Relaxed structures from a DFT study of these cases:
- the reaction O-H* + Hf(NMe2)4 → O-Hf(NMe2)3* + HNMe2 (Hf(NMe2)4 = tetrakis(dimethylamido)hafnium) on methylated amorphous SiO2 (a model of SiOCH), with 2.8 Si-CH3 and 1.4 OH per nm²
- tetrakis(dimethylamido)hafnium adsorbed on methylated amorphous SiO2 (a model of SiOCH), with 2.8 Si-CH3 and 1.4 OH per nm²

They can include metastable forms and reference structures, such as a clean host or a free molecule. Learned potentials proposed many of the starting structures, and made any amorphous part.

A slab (C12H44HfN4O56Si29), relaxed in r2SCAN+rVV10 with the first 34 atoms held:
146
Lattice="12.0481 0 0 -0.1842 12.0409 0 0 0 32.5" pbc="T T F"
H 6.495 8.504 6
H 1.397 2.37 6.221
H 5.891 4.253 6.189
H 11.44 11.547 6.236
O 0.269 11.59 6.618
O 0.771 2.226 6.933
O 8.161 3.645 7.092
H 10.634 4.226 7.212
Si 6.606 3.958 7.436
Si 6.571 8.685 7.449
Si 0.771 0.764 7.654
O 7.192 10.182 7.744
H 2.94 4.14 7.884
Si 9.444 3.98 8.027
O 5.941 2.668 8.148
O 7.549 7.546 8.092
O 5.076 8.57 8.086
O 2.237 0.405 8.21
O 6.488 5.182 8.481
O 9.145 0.083 8.704
O 11.695 0.874 8.784
O 9.067 5.368 8.81
O 3.884 10.753 8.875
O 9.703 2.679 8.951
Si 7.654 6.183 8.968
Si 7.948 10.878 9
Si 3.326 0.06 9.346
Si 10.2 1.178 9.301
Si 4.285 9.267 9.312
O 8.806 9.659 9.647
O 2.968 8.441 9.835
O 6.863 11.426 10.101
O 5.329 9.28 10.562
O 2.308 11.819 10.685
Si 3.001 4.292 9.333
O 3.015 5.889 9.464
O 4.473 1.159 9.658
Si 5.363 2.512 9.67
O 4.367 3.733 9.992
O 1.777 3.609 10.16
O 7.322 6.453 10.522
Si 2.849 7.021 10.572
O 6.52 2.615 10.818
O 10.303 1.064 10.897
Si 9.199 9.5 11.22
O 1.4 6.786 11.269
O 10.658 10.075 11.528
O 11.715 3.197 11.601
O 4.129 7.032 11.582
Si 1.28 3.308 11.675
O 9.031 7.98 11.719
Si 7.083 11.478 11.712
O 9.022 3.157 11.827
Si 4.976 8.393 11.915
Si 10.42 2.282 11.96
Si 7.574 2.42 12.042
Si 7.698 7.086 11.952
Si 2.011 0.301 12.13
O 7.914 0.849 12.101
O 8.151 10.349 12.1
O 1.993 1.94 12.23
O 0.315 11.874 12.345
O 6.414 7.941 12.507
O 1.657 4.578 12.653
Si 1.146 6.134 12.737
O 5.835 11.276 12.721
Si 11.414 10.671 12.828
O 4.003 9.24 12.888
O 8.051 5.976 13.049
O 11.686 6.156 13.344
O 0.265 9.41 13.32
O 2.741 11.61 13.251
O 10.588 1.75 13.433
O 7.076 2.788 13.542
O 1.924 7.197 13.71
H 9.223 3.841 13.89
Si 3.373 10.286 13.957
O 10.436 11.309 13.954
Si 1.141 8.503 14.337
H 7.133 9.111 14.393
Si 5.985 11.236 14.379
Si 8.509 5.804 14.603
O 9.131 4.296 14.737
Si 10.388 0.713 14.776
H 0.209 2.081 14.806
H 8.283 10.383 14.771
O 6.345 0.692 14.921
Si 7.38 1.942 14.945
Si 11.331 6.49 14.934
O 2.283 9.506 14.886
C 7.263 10.042 14.943
O 4.541 10.754 14.949
O 9.742 6.812 14.999
H 2.261 1.283 15.135
O 8.861 1.278 15.075
O 11.824 1.465 15.407
O 0.091 7.858 15.39
H 2.996 2.848 15.534
H 6.222 5.579 15.461
H 6.838 7.227 15.624
C 7.1 6.171 15.722
H 11.402 4.191 15.793
H 0.953 4.964 15.841
C 2.753 1.847 15.928
C 11.93 5.119 16.007
H 7.119 9.835 16.005
H 10.304 9.865 15.97
H -0.142 10.603 16.04
H 3.71 1.341 16.124
H 5.887 3.306 16.295
C 6.886 2.89 16.441
C 10.924 10.576 16.521
N 10.325 11.929 16.545
H 7.565 3.691 16.713
H 7.347 5.989 16.769
H 8.335 11.268 16.946
N 1.931 1.916 17.115
H 11.798 5.354 17.064
H 9.771 2.976 17.157
H 6.819 2.186 17.275
C 9.119 11.884 17.391
H 8.901 0.841 17.543
H 11.066 10.208 17.539
Hf 0.062 1.218 17.559
H 2.931 3.601 17.924
H 2.371 11.488 18.074
C 2.649 2.571 18.191
C 9.945 3.223 18.211
H 10.064 4.316 18.264
H 3.575 2.031 18.445
H 9.37 11.458 18.367
H 1.489 10.042 18.598
N 11.099 2.524 18.736
H 9.029 2.967 18.765
C 1.709 11.093 18.847
N 0.503 11.89 18.94
H 2.041 2.622 19.098
H 2.256 11.089 19.802
H 11.371 10.374 19.857
C 11.701 11.416 20.012
C 11.386 2.906 20.101
H 10.809 12.04 20.11
H 11.658 3.969 20.181
H 0.163 2.313 20.5
H 10.515 2.746 20.753
H 0.182 11.439 20.977

A slab (C12H44HfN4O56Si29), relaxed in r2SCAN+rVV10 with the first 34 atoms held:
146
Lattice="12.0481 0 0 -0.1842 12.0409 0 0 0 32.5" pbc="T T F"
H 6.495 8.504 6
H 1.397 2.37 6.221
H 5.891 4.253 6.189
H 11.44 11.547 6.236
O 0.269 11.59 6.618
O 0.771 2.226 6.933
O 8.161 3.645 7.092
H 10.634 4.226 7.212
Si 6.606 3.958 7.436
Si 6.571 8.685 7.449
Si 0.771 0.764 7.654
O 7.192 10.182 7.744
H 2.94 4.14 7.884
Si 9.444 3.98 8.027
O 5.941 2.668 8.148
O 7.549 7.546 8.092
O 5.076 8.57 8.086
O 2.237 0.405 8.21
O 6.488 5.182 8.481
O 9.145 0.083 8.704
O 11.695 0.874 8.784
O 9.067 5.368 8.81
O 3.884 10.753 8.875
O 9.703 2.679 8.951
Si 7.654 6.183 8.968
Si 7.948 10.878 9
Si 3.326 0.06 9.346
Si 10.2 1.178 9.301
Si 4.285 9.267 9.312
O 8.806 9.659 9.647
O 2.968 8.441 9.835
O 6.863 11.426 10.101
O 5.329 9.28 10.562
O 2.308 11.819 10.685
Si 3.017 4.299 9.329
O 3.02 5.895 9.456
O 4.471 1.163 9.661
Si 5.365 2.513 9.667
O 4.383 3.744 9.991
O 1.801 3.611 10.151
O 7.317 6.461 10.519
Si 2.853 7.02 10.572
O 6.538 2.618 10.798
O 10.322 1.089 10.906
Si 9.198 9.493 11.218
O 1.406 6.785 11.272
O 11.725 3.257 11.531
O 10.657 10.078 11.511
O 4.139 7.022 11.575
Si 1.293 3.319 11.663
O 9.03 7.975 11.718
Si 7.084 11.467 11.714
Si 10.459 2.338 11.931
O 9.032 3.158 11.855
Si 4.975 8.39 11.912
Si 7.576 2.413 12.03
Si 7.69 7.091 11.953
Si 2.007 0.3 12.13
O 7.923 0.843 12.077
O 8.156 10.342 12.101
O 1.977 1.935 12.205
O 0.317 11.854 12.361
O 6.414 7.956 12.514
O 1.674 4.579 12.647
Si 1.146 6.127 12.738
O 5.846 11.251 12.73
Si 11.396 10.661 12.825
O 3.975 9.226 12.866
O 8.028 5.971 13.042
O 2.755 11.609 13.239
O 11.686 6.146 13.344
O 0.216 9.391 13.334
O 10.743 1.862 13.43
O 7.048 2.774 13.517
O 1.914 7.194 13.715
H 9.216 3.869 13.828
Si 3.361 10.272 13.94
O 10.393 11.312 13.935
Si 1.114 8.488 14.334
Si 5.966 11.236 14.393
Si 10.341 0.79 14.587
Si 8.49 5.787 14.595
H 7.146 9.133 14.645
O 9.111 4.277 14.696
H 8.294 10.461 14.753
O 6.221 0.716 14.898
O 8.769 1.106 14.895
Si 7.336 1.897 14.902
H 2.682 2.101 14.861
Si 11.308 6.467 14.936
O 2.248 9.514 14.864
O 4.536 10.691 14.943
O 9.719 6.801 14.98
C 7.294 10.141 15.034
H 2.009 0.577 15.432
H 6.206 5.539 15.441
O 0.068 7.846 15.393
H 6.81 7.184 15.647
C 2.618 1.44 15.738
H 11.446 4.139 15.724
C 7.079 6.129 15.72
O 11.23 0.952 15.881
H 3.629 1.063 15.95
H 0.916 5.016 15.963
C 11.875 5.097 16.017
H 7.222 10.105 16.125
H 0.043 10.762 16.217
H 5.956 3.271 16.327
C 6.955 2.838 16.428
H 2.945 3.965 16.547
H 7.661 3.622 16.674
H 7.321 5.922 16.764
N 2.018 2.098 16.878
H 11.615 5.278 17.062
H 9.533 2.209 17.173
N 0.035 10.869 17.23
H 9.98 10.974 17.222
H 6.917 2.128 17.257
C 2.782 3.224 17.346
H 1.019 9.005 17.522
H 10.624 9.332 17.459
H 2.085 10.428 17.451
Hf 0.365 1.186 17.575
H 3.776 2.919 17.708
C 10.769 10.39 17.697
H 9.689 3.866 17.769
C 1.123 10.057 17.804
C 9.798 2.803 18.046
H 2.264 3.724 18.167
N 11.141 2.503 18.482
H 3.205 0.754 18.844
H 9.059 2.606 18.839
H 10.714 10.522 18.779
H 1.088 10.153 18.886
N 1.189 0.655 19.418
H 11.433 4.382 19.407
C 11.484 3.305 19.639
C 2.596 0.492 19.711
H 0.444 3.076 19.985
H 2.665 11.498 20
H 11.383 0.455 20.384
H 10.788 3.129 20.474
C 0.398 0.279 20.567
H 2.909 1.132 20.553
H 0.341 11.257 20.843
H 0.679 0.861 21.461

A slab (C12H44HfN4O56Si29), relaxed in r2SCAN+rVV10 with the first 34 atoms held:
146
Lattice="12.0481 0 0 -0.1842 12.0409 0 0 0 32.5" pbc="T T F"
H 6.495 8.504 6
H 1.397 2.37 6.221
H 5.891 4.253 6.189
H 11.44 11.547 6.236
O 0.269 11.59 6.618
O 0.771 2.226 6.933
O 8.161 3.645 7.092
H 10.634 4.226 7.212
Si 6.606 3.958 7.436
Si 6.571 8.685 7.449
Si 0.771 0.764 7.654
O 7.192 10.182 7.744
H 2.94 4.14 7.884
Si 9.444 3.98 8.027
O 5.941 2.668 8.148
O 7.549 7.546 8.092
O 5.076 8.57 8.086
O 2.237 0.405 8.21
O 6.488 5.182 8.481
O 9.145 0.083 8.704
O 11.695 0.874 8.784
O 9.067 5.368 8.81
O 3.884 10.753 8.875
O 9.703 2.679 8.951
Si 7.654 6.183 8.968
Si 7.948 10.878 9
Si 3.326 0.06 9.346
Si 10.2 1.178 9.301
Si 4.285 9.267 9.312
O 8.806 9.659 9.647
O 2.968 8.441 9.835
O 6.863 11.426 10.101
O 5.329 9.28 10.562
O 2.308 11.819 10.685
Si 3.002 4.293 9.333
O 3.016 5.889 9.466
O 4.473 1.159 9.659
Si 5.363 2.512 9.671
O 4.366 3.733 9.992
O 1.777 3.609 10.158
O 7.321 6.453 10.521
Si 2.85 7.022 10.574
O 6.516 2.616 10.823
O 10.305 1.063 10.896
Si 9.199 9.499 11.22
O 1.401 6.788 11.271
O 10.661 10.069 11.522
O 11.714 3.2 11.598
O 4.128 7.034 11.586
Si 1.278 3.31 11.673
O 9.028 7.98 11.719
Si 7.085 11.48 11.712
O 9.022 3.161 11.816
Si 4.976 8.395 11.917
Si 10.418 2.286 11.955
Si 7.576 2.422 12.042
Si 7.697 7.085 11.951
Si 2.009 0.302 12.128
O 7.917 0.851 12.099
O 8.152 10.349 12.099
O 1.989 1.94 12.229
O 0.312 11.874 12.341
O 6.414 7.94 12.51
O 1.656 4.578 12.652
Si 1.146 6.135 12.738
O 5.839 11.279 12.723
Si 11.414 10.668 12.822
O 4.006 9.245 12.89
O 8.052 5.972 13.046
O 11.686 6.158 13.344
O 0.268 9.411 13.317
O 2.738 11.615 13.254
O 10.581 1.757 13.429
O 7.091 2.787 13.548
O 1.923 7.196 13.714
H 9.241 3.838 13.899
O 10.43 11.306 13.942
Si 3.373 10.291 13.958
Si 1.142 8.505 14.336
H 7.137 9.115 14.401
Si 5.986 11.241 14.382
Si 8.51 5.803 14.6
H 0.252 2.041 14.745
O 9.137 4.298 14.742
Si 10.401 0.71 14.766
H 8.282 10.393 14.776
O 6.354 0.696 14.926
Si 7.397 1.94 14.95
Si 11.328 6.496 14.933
O 2.284 9.508 14.885
C 7.263 10.049 14.948
O 4.54 10.763 14.949
H 2.305 1.491 15.022
O 9.738 6.815 14.996
O 8.876 1.272 15.083
O 11.873 1.429 15.355
H 2.883 3.126 15.402
H 6.224 5.557 15.446
O 0.088 7.864 15.388
H 6.812 7.213 15.594
C 7.09 6.163 15.709
C 2.743 2.108 15.807
H 11.424 4.191 15.77
H 0.957 4.992 15.862
H 3.748 1.7 15.996
C 11.929 5.126 16.007
H 7.119 9.844 16.011
H 10.335 9.874 15.978
H -0.112 10.619 15.992
H 5.926 3.325 16.313
C 6.917 2.887 16.453
C 10.97 10.591 16.504
N 10.366 11.942 16.538
H 7.612 3.671 16.732
H 7.327 5.998 16.761
N 1.934 2.101 17.003
H 8.395 11.243 16.96
H 11.771 5.345 17.065
H 9.829 2.972 17.199
H 6.838 2.177 17.28
C 9.168 11.881 17.393
H 8.93 0.831 17.538
Hf 0.144 1.24 17.501
H 11.143 10.227 17.518
H 2.782 3.875 17.798
H 2.629 11.713 17.84
C 2.602 2.823 18.069
H 3.578 2.374 18.309
C 10 3.169 18.264
H 1.899 10.173 18.331
H 10.112 4.258 18.374
H 9.432 11.47 18.372
C 2.032 11.229 18.615
N 11.157 2.453 18.757
H 9.084 2.88 18.801
N 0.763 11.909 18.774
H 2.004 2.819 18.985
H 2.609 11.24 19.552
H 11.811 10.258 19.673
C -0.014 11.324 19.847
H 11.083 11.848 19.975
C 11.437 2.767 20.14
H 11.678 3.833 20.274
H 0.235 2.18 20.504
H 10.573 2.546 20.785
H 0.525 11.383 20.805

A slab (C12H44HfN4O56Si29), relaxed in r2SCAN+rVV10 with the first 34 atoms held:
146
Lattice="12.0481 0 0 -0.1842 12.0409 0 0 0 32.5" pbc="T T F"
H 6.495 8.504 6
H 1.397 2.37 6.221
H 5.891 4.253 6.189
H 11.44 11.547 6.236
O 0.269 11.59 6.618
O 0.771 2.226 6.933
O 8.161 3.645 7.092
H 10.634 4.226 7.212
Si 6.606 3.958 7.436
Si 6.571 8.685 7.449
Si 0.771 0.764 7.654
O 7.192 10.182 7.744
H 2.94 4.14 7.884
Si 9.444 3.98 8.027
O 5.941 2.668 8.148
O 7.549 7.546 8.092
O 5.076 8.57 8.086
O 2.237 0.405 8.21
O 6.488 5.182 8.481
O 9.145 0.083 8.704
O 11.695 0.874 8.784
O 9.067 5.368 8.81
O 3.884 10.753 8.875
O 9.703 2.679 8.951
Si 7.654 6.183 8.968
Si 7.948 10.878 9
Si 3.326 0.06 9.346
Si 10.2 1.178 9.301
Si 4.285 9.267 9.312
O 8.806 9.659 9.647
O 2.968 8.441 9.835
O 6.863 11.426 10.101
O 5.329 9.28 10.562
O 2.308 11.819 10.685
Si 3.021 4.299 9.33
O 3.027 5.895 9.463
O 4.473 1.163 9.662
Si 5.37 2.512 9.672
O 4.386 3.742 9.992
O 1.803 3.611 10.152
O 7.306 6.461 10.517
Si 2.853 7.022 10.575
O 6.533 2.619 10.819
O 10.322 1.085 10.903
Si 9.198 9.481 11.213
O 1.406 6.785 11.273
O 11.721 3.259 11.529
O 10.674 10.034 11.476
O 4.132 7.033 11.586
Si 1.29 3.319 11.661
O 9.02 7.965 11.72
Si 7.09 11.466 11.715
Si 10.463 2.33 11.929
O 9.037 3.155 11.866
Si 4.969 8.401 11.918
Si 7.581 2.407 12.045
Si 7.676 7.088 11.952
Si 1.999 0.297 12.128
O 7.936 0.841 12.072
O 8.163 10.34 12.096
O 1.965 1.934 12.209
O 0.309 11.84 12.331
O 6.407 7.958 12.517
O 1.667 4.576 12.65
Si 1.145 6.128 12.738
O 5.855 11.273 12.74
Si 11.417 10.62 12.786
O 3.98 9.253 12.867
O 8.003 5.959 13.036
O 11.679 6.15 13.33
O 0.263 9.366 13.283
O 2.732 11.625 13.26
O 10.759 1.828 13.416
O 7.087 2.753 13.552
O 1.918 7.175 13.728
H 9.219 3.871 13.784
O 10.38 11.25 13.87
Si 3.353 10.286 13.95
Si 1.127 8.487 14.332
Si 5.965 11.243 14.406
Si 10.363 0.711 14.534
Si 8.495 5.776 14.579
H 7.092 9.112 14.628
O 9.175 4.289 14.654
H 8.273 10.41 14.76
O 6.247 0.717 14.938
O 8.809 1.038 14.879
Si 7.398 1.859 14.924
H 1.283 2 14.907
Si 11.291 6.499 14.91
O 2.261 9.5 14.868
O 4.522 10.729 14.948
O 9.702 6.818 14.958
C 7.264 10.111 15.031
H 2.502 3.202 15.398
O 0.059 7.857 15.373
H 6.237 5.438 15.46
H 2.829 1.476 15.602
C 2.047 2.235 15.646
H 11.478 4.169 15.639
C 7.091 6.061 15.728
H 6.781 7.106 15.662
O 11.325 0.87 15.782
H 0.901 5.114 16.011
C 11.855 5.126 16.003
H 7.191 10.062 16.12
C 7.185 2.774 16.501
H 6.198 3.238 16.548
H 7.944 3.528 16.68
H 7.358 5.86 16.767
H 9.53 9.609 16.812
H 2.522 11.792 16.789
N 1.435 2.243 16.983
H 0.731 2.979 16.972
H 11.512 5.277 17.029
H 11.277 9.731 17.049
H 7.238 2.031 17.302
H 2.599 10.159 17.439
H 10.085 2.917 17.581
C 10.311 9.843 17.552
Hf 11.819 0.507 17.703
C 2.444 11.213 17.711
H 2.897 3.566 17.801
C 2.412 2.606 18.018
H 3.179 1.834 18.07
H 8.049 11.193 18.144
N 10.17 11.172 18.113
H 10.262 9.065 18.332
N 1.166 11.417 18.356
H 3.285 11.503 18.361
C 10.264 2.934 18.662
C 8.918 11.322 18.811
H 10.628 3.941 18.924
N 11.205 1.905 19.045
H 1.91 2.664 18.983
H 9.288 2.809 19.158
H 9.034 0.274 19.262
H 1.163 9.498 19.253
C 1.044 10.56 19.519
H 8.808 10.576 19.616
H 0.063 10.676 19.985
H 1.812 10.792 20.273
C 11.46 1.904 20.467
H 0.122 1.116 20.73
H 11.883 2.862 20.808
H 10.539 1.735 21.047

A slab (C12H44HfN4O56Si29), relaxed in r2SCAN+rVV10 with the first 34 atoms held:
146
Lattice="12.0481 0 0 -0.1842 12.0409 0 0 0 32.5" pbc="T T F"
H 6.495 8.504 6
H 1.397 2.37 6.221
H 5.891 4.253 6.189
H 11.44 11.547 6.236
O 0.269 11.59 6.618
O 0.771 2.226 6.933
O 8.161 3.645 7.092
H 10.634 4.226 7.212
Si 6.606 3.958 7.436
Si 6.571 8.685 7.449
Si 0.771 0.764 7.654
O 7.192 10.182 7.744
H 2.94 4.14 7.884
Si 9.444 3.98 8.027
O 5.941 2.668 8.148
O 7.549 7.546 8.092
O 5.076 8.57 8.086
O 2.237 0.405 8.21
O 6.488 5.182 8.481
O 9.145 0.083 8.704
O 11.695 0.874 8.784
O 9.067 5.368 8.81
O 3.884 10.753 8.875
O 9.703 2.679 8.951
Si 7.654 6.183 8.968
Si 7.948 10.878 9
Si 3.326 0.06 9.346
Si 10.2 1.178 9.301
Si 4.285 9.267 9.312
O 8.806 9.659 9.647
O 2.968 8.441 9.835
O 6.863 11.426 10.101
O 5.329 9.28 10.562
O 2.308 11.819 10.685
Si 3.017 4.298 9.329
O 3.015 5.893 9.463
O 4.473 1.164 9.662
Si 5.367 2.515 9.671
O 4.385 3.747 9.99
O 1.805 3.598 10.149
O 7.306 6.462 10.516
Si 2.849 7.022 10.575
O 6.531 2.625 10.815
O 10.323 1.089 10.903
Si 9.199 9.483 11.215
O 1.404 6.789 11.279
O 11.725 3.265 11.527
O 10.674 10.033 11.49
O 4.133 7.03 11.581
Si 1.295 3.314 11.662
O 9.018 7.968 11.72
Si 7.092 11.469 11.715
Si 10.463 2.341 11.921
O 9.035 3.162 11.861
Si 4.968 8.398 11.916
Si 7.579 2.412 12.039
Si 7.674 7.09 11.951
Si 2.002 0.294 12.131
O 7.937 0.847 12.059
O 8.167 10.346 12.098
O 1.964 1.929 12.213
O 0.313 11.834 12.332
O 6.406 7.961 12.517
O 1.682 4.573 12.641
Si 1.154 6.12 12.742
O 5.861 11.276 12.746
Si 11.425 10.617 12.796
O 3.976 9.246 12.867
O 8 5.963 13.036
O 11.692 6.128 13.343
O 0.262 9.362 13.302
O 2.735 11.612 13.258
O 10.755 1.84 13.41
O 7.078 2.749 13.546
O 1.928 7.173 13.727
H 9.227 3.882 13.761
O 10.4 11.257 13.892
Si 3.353 10.277 13.954
Si 1.132 8.475 14.342
Si 5.964 11.246 14.41
Si 10.35 0.729 14.516
O 9.166 4.282 14.639
Si 8.499 5.773 14.575
H 7.075 9.112 14.659
H 8.276 10.396 14.744
O 8.783 1 14.834
O 6.23 0.721 14.948
Si 7.392 1.853 14.914
Si 11.298 6.471 14.924
O 2.265 9.492 14.882
O 4.529 10.71 14.948
O 9.71 6.811 14.953
C 7.268 10.116 15.04
H 6.227 5.475 15.434
O 0.069 7.834 15.381
H 11.468 4.143 15.729
C 7.101 6.056 15.732
H 6.824 7.112 15.712
O 11.287 0.98 15.784
H 2.475 0.406 15.855
C 11.836 5.119 16.046
H 0.879 5.091 16.076
H 7.211 10.086 16.131
H 1.955 2.793 16.239
H 10.895 10.038 16.352
C 7.256 2.761 16.504
H 6.351 3.367 16.548
H 11.304 0.374 16.599
H 8.119 3.389 16.705
H 7.357 5.8 16.761
C 2.778 0.352 16.91
H 3.86 0.537 16.953
H 0.478 10.172 17.012
H 11.487 5.309 17.063
H 2.434 11.361 17.249
H 7.182 2.002 17.288
C 2.258 2.659 17.288
C 11.466 10.183 17.279
H 9.076 11.38 17.337
H 3.321 2.935 17.363
N 2.04 1.299 17.726
H 1.686 3.359 17.899
H 11.272 9.31 17.917
N 11.108 11.434 17.937
H 11.215 2.599 17.964
C 9.686 11.456 18.25
H 9.6 0.345 18.756
H 9.398 10.617 18.901
Hf 0.667 0.527 18.985
C 11.005 2.871 19.008
H 9.911 2.85 19.131
H 11.336 3.91 19.145
N 11.669 1.967 19.93
H 3.429 11.692 19.871
N 1.413 11.38 20.331
H 3.045 10.035 20.373
C 2.814 11.096 20.546
H 0.695 9.516 21.045
H 11.542 10.812 20.982
C 0.549 10.596 21.191
C 11.399 2.276 21.312
H 10.323 2.22 21.538
H 11.731 3.292 21.572
H 3.118 11.331 21.577
H 11.921 1.576 21.966
H 0.722 10.813 22.255

A slab (C12H44HfN4O56Si29), relaxed in r2SCAN+rVV10 with the first 34 atoms held:
146
Lattice="12.0481 0 0 -0.1842 12.0409 0 0 0 32.5" pbc="T T F"
H 6.495 8.504 6
H 1.397 2.37 6.221
H 5.891 4.253 6.189
H 11.44 11.547 6.236
O 0.269 11.59 6.618
O 0.771 2.226 6.933
O 8.161 3.645 7.092
H 10.634 4.226 7.212
Si 6.606 3.958 7.436
Si 6.571 8.685 7.449
Si 0.771 0.764 7.654
O 7.192 10.182 7.744
H 2.94 4.14 7.884
Si 9.444 3.98 8.027
O 5.941 2.668 8.148
O 7.549 7.546 8.092
O 5.076 8.57 8.086
O 2.237 0.405 8.21
O 6.488 5.182 8.481
O 9.145 0.083 8.704
O 11.695 0.874 8.784
O 9.067 5.368 8.81
O 3.884 10.753 8.875
O 9.703 2.679 8.951
Si 7.654 6.183 8.968
Si 7.948 10.878 9
Si 3.326 0.06 9.346
Si 10.2 1.178 9.301
Si 4.285 9.267 9.312
O 8.806 9.659 9.647
O 2.968 8.441 9.835
O 6.863 11.426 10.101
O 5.329 9.28 10.562
O 2.308 11.819 10.685
Si 3.021 4.3 9.331
O 3.025 5.895 9.467
O 4.474 1.162 9.662
Si 5.372 2.511 9.674
O 4.386 3.742 9.993
O 1.802 3.615 10.156
O 7.301 6.463 10.514
Si 2.851 7.023 10.579
O 6.536 2.618 10.823
O 10.325 1.085 10.904
Si 9.195 9.48 11.215
O 1.407 6.786 11.284
O 11.722 3.256 11.538
O 10.67 10.03 11.483
O 4.129 7.035 11.589
Si 1.29 3.319 11.665
O 9.017 7.963 11.718
Si 7.089 11.468 11.714
Si 10.469 2.32 11.942
O 9.044 3.15 11.88
Si 7.671 7.089 11.948
Si 4.967 8.403 11.919
Si 7.586 2.403 12.049
Si 1.995 0.297 12.123
O 7.945 0.839 12.069
O 8.155 10.336 12.097
O 1.967 1.932 12.206
O 0.305 11.841 12.326
O 6.406 7.961 12.516
O 1.668 4.574 12.657
Si 1.145 6.127 12.749
O 5.847 11.294 12.734
Si 11.42 10.617 12.788
O 3.984 9.252 12.876
O 7.991 5.957 13.03
O 2.725 11.616 13.249
O 11.679 6.145 13.342
O 0.275 9.368 13.282
O 10.774 1.817 13.429
O 7.093 2.743 13.558
O 1.918 7.174 13.741
H 9.21 3.888 13.762
O 10.392 11.244 13.88
Si 3.346 10.287 13.953
Si 1.128 8.489 14.342
Si 5.955 11.254 14.399
Si 10.383 0.703 14.555
O 9.165 4.295 14.638
Si 8.484 5.781 14.572
H 7.047 9.105 14.585
H 8.249 10.38 14.758
O 8.822 1.024 14.882
H 1.704 1.197 14.922
Si 7.417 1.854 14.931
Si 11.275 6.509 14.916
O 9.686 6.833 14.944
O 2.263 9.501 14.88
O 4.511 10.75 14.945
O 6.258 0.719 14.953
H 2.626 2.716 14.966
C 7.231 10.092 15.01
H 6.221 5.454 15.44
O 0.048 7.865 15.375
C 2.312 1.843 15.55
H 11.325 4.208 15.741
C 7.082 6.062 15.723
H 6.783 7.111 15.674
O 11.327 0.84 15.819
H 3.202 1.293 15.858
H 0.841 5.043 15.973
C 11.803 5.144 16.033
H 7.136 10.023 16.096
H 0.702 2.712 16.372
H 10.86 10.067 16.394
C 7.234 2.772 16.511
H 6.29 3.319 16.546
N 1.52 2.222 16.729
H 8.051 3.46 16.705
H 7.343 5.839 16.758
H 9.163 10.024 16.88
H 2.63 4.021 17.019
H 11.548 5.364 17.072
H 7.21 2.023 17.306
C 10.192 10.025 17.261
H 3.457 11.171 17.323
C 2.243 3.167 17.588
H 1.972 9.262 17.628
Hf 0.023 0.427 17.683
H 10.359 9.048 17.742
H 3.151 0.711 17.945
H 10.041 2.372 18.027
H 3.091 2.669 18.058
N 1.468 11.272 18.064
C 2.86 11.68 18.093
N 10.43 11.126 18.169
H 1.575 3.525 18.369
H 0.375 9.494 18.367
C 1.403 9.85 18.364
C 10.529 2.591 18.986
H 10.772 3.665 18.995
H 8.491 11.09 19.011
H 3.316 11.44 19.067
N 11.704 1.764 19.163
C 9.551 11.061 19.311
H 1.839 9.638 19.352
H 9.781 2.42 19.776
H 9.693 10.129 19.88
H 9.739 11.898 19.985
C 0.322 2.007 20.419
H 1.213 1.382 20.504
H 0.631 3.059 20.527
H 11.717 1.779 21.275
